Relaxed structures: I4/mmm ZrH2(112) on P4/nmm ZrSiS(001)

3 cells of ZrH2(112) on 4 of ZrSiS(001), with [1-10] along [110]; the film is strained by +1.0% and +0.3% in the plane and −0.8% along its normal. The learned potential PET-MAD placed the film on the substrate, for up to three pairs of terminations. DFT then relaxed up to 6 Å on each side of the interface, with the rest of the substrate held and the rest of the film rigid, and the same atoms of each slab alone.

The interface (42 H, 16 S, 16 Si and 37 Zr atoms), relaxed in r2SCAN+rVV10:
111
Lattice="3.5438 3.5438 0 -7.0876 7.0876 0 0 0 40.32" pbc="T T F"
S -1.771 3.546 6.844
S 1.773 3.546 6.844
S -5.315 7.09 6.844
S -1.771 7.09 6.844
Zr 0.002 1.774 7.8
Zr -3.542 5.317 7.8
Zr 0.002 5.317 7.8
Zr -3.542 8.861 7.8
Si -1.772 1.772 9.961
Si 1.772 1.772 9.961
Si -0.002 3.545 9.961
Si 3.542 3.545 9.961
Si -5.316 5.315 9.961
Si -1.772 5.316 9.961
Si -3.546 7.088 9.961
Si -0.002 7.088 9.961
Zr -1.772 3.544 12.122
Zr 1.772 3.544 12.122
Zr -5.316 7.088 12.122
Zr -1.772 7.088 12.122
S 0 1.772 13.006
S -3.544 5.316 13.006
S 0 5.316 13.006
S -3.544 8.86 13.006
S -1.772 3.544 14.989
S 1.772 3.544 14.989
S -5.316 7.088 14.989
S -1.772 7.088 14.989
Zr 0 1.772 15.873
Zr -3.544 5.316 15.873
Zr 0 5.316 15.873
Zr -3.544 8.86 15.873
Si -3.542 3.549 18.064
Si 0 3.548 18.069
Si 3.541 3.543 18.069
Si -5.31 5.317 18.064
Si -1.775 5.317 18.067
Si 1.771 5.312 18.069
Si -3.542 7.085 18.068
Si -5.311 8.859 18.069
Zr -1.78 3.549 20.198
Zr 1.767 3.538 20.198
Zr -5.309 7.08 20.198
Zr -1.764 7.094 20.204
S -0.035 1.735 21.208
S -0.003 5.401 21.24
S -3.457 8.857 21.241
S -3.584 5.274 21.31
Zr -3.23 3.364 23.438
Zr -5.497 5.623 23.446
H -1.745 7.119 23.401
H -1.139 3.141 23.484
H -5.726 7.725 23.486
Zr -0.657 1.108 23.651
H 0.849 4.929 23.67
H -3.947 9.714 23.668
H -3.56 5.312 23.82
Zr -0.2 4.002 25.117
H -2.275 4.271 25.146
H -0.504 6.061 25.146
Zr -2.55 6.346 25.145
H -4.639 6.631 25.145
H -2.853 8.402 25.15
Zr -4.898 8.702 25.121
H 0.146 1.974 25.245
H 1.873 3.699 25.213
H -1.133 3.169 26.835
H 0.64 4.924 26.834
H -3.506 5.515 26.838
H -1.724 7.296 26.842
H -5.848 7.886 26.84
H -4.096 9.656 26.838
Zr -0.825 1.086 26.899
Zr -3.194 3.44 26.875
Zr -5.565 5.812 26.873
H -0.032 2.063 28.509
H 1.731 3.826 28.511
Zr -0.332 4.126 28.51
H -2.394 4.426 28.509
H -0.632 6.188 28.511
Zr -2.695 6.489 28.51
H -4.757 6.788 28.509
H -2.994 8.551 28.511
Zr -5.057 8.851 28.51
Zr -0.996 1.249 30.125
Zr -3.359 3.612 30.125
H 0.471 5.072 30.15
Zr -5.721 5.974 30.125
H -1.892 7.434 30.15
H -4.254 9.797 30.15
H -1.274 3.327 30.153
H -3.636 5.689 30.153
H -5.999 8.052 30.153
H -0.108 2.236 31.732
H 1.565 3.913 31.739
H -2.471 4.599 31.732
H -0.797 6.275 31.739
H -4.833 6.962 31.732
H -3.16 8.638 31.739
Zr -0.453 4.255 31.88
Zr -2.816 6.617 31.88
Zr -5.178 8.98 31.88
Zr -1.064 1.326 33.144
Zr -3.427 3.689 33.144
Zr -5.789 6.051 33.144
H 0.953 0.978 33.563
H 2.826 2.849 33.56
H -1.41 3.341 33.563
H 0.464 5.211 33.56
H -3.772 5.703 33.563
H -1.899 7.574 33.56

The strained slab of I4/mmm ZrH2(112) alone (42 H and 21 Zr atoms), relaxed in r2SCAN+rVV10:
63
Lattice="3.5438 3.5438 0 -7.0876 7.0876 0 0 0 24" pbc="T T F"
H -1.07 2.993 6.987
H 0.792 4.856 6.987
H -3.433 5.356 6.987
H -1.571 7.218 6.987
H -5.795 7.718 6.987
H -3.933 9.581 6.987
Zr -0.722 0.963 7.313
Zr -3.084 3.325 7.313
Zr -5.447 5.688 7.313
Zr -0.178 3.963 8.611
Zr -2.541 6.326 8.611
Zr -4.903 8.688 8.611
H 0.163 1.94 8.757
H 1.845 3.622 8.757
H -2.2 4.303 8.757
H -0.518 5.985 8.757
H -4.562 6.665 8.757
H -2.88 8.347 8.757
H -1.105 3.155 10.348
H 0.63 4.89 10.348
H -3.467 5.517 10.348
H -1.732 7.252 10.348
H -5.83 7.88 10.348
H -4.095 9.615 10.348
Zr -0.831 1.072 10.379
Zr -3.193 3.434 10.379
Zr -5.556 5.797 10.379
H 0.006 2.017 12.003
H 1.768 3.78 12.005
Zr -0.294 4.08 12.003
H -2.357 4.379 12.003
H -0.594 6.142 12.005
Zr -2.657 6.442 12.003
H -4.719 6.742 12.003
H -2.957 8.505 12.005
Zr -5.019 8.805 12.003
Zr -0.959 1.203 13.618
H -1.236 3.28 13.647
Zr -3.321 3.565 13.618
H 0.509 5.025 13.643
H -3.599 5.643 13.647
Zr -5.684 5.928 13.618
H -1.854 7.388 13.643
H -5.961 8.005 13.647
H -4.217 9.75 13.643
H -0.07 2.19 15.225
H 1.603 3.866 15.233
H -2.433 4.553 15.225
H -0.76 6.229 15.233
H -4.795 6.915 15.225
H -3.122 8.591 15.233
Zr -0.416 4.208 15.374
Zr -2.778 6.571 15.374
Zr -5.141 8.933 15.374
Zr -1.026 1.28 16.637
Zr -3.389 3.642 16.637
Zr -5.752 6.005 16.637
H -1.372 3.294 17.057
H 0.502 5.165 17.054
H -3.734 5.657 17.057
H -1.861 7.527 17.054
H -6.097 8.02 17.057
H -4.224 9.89 17.054
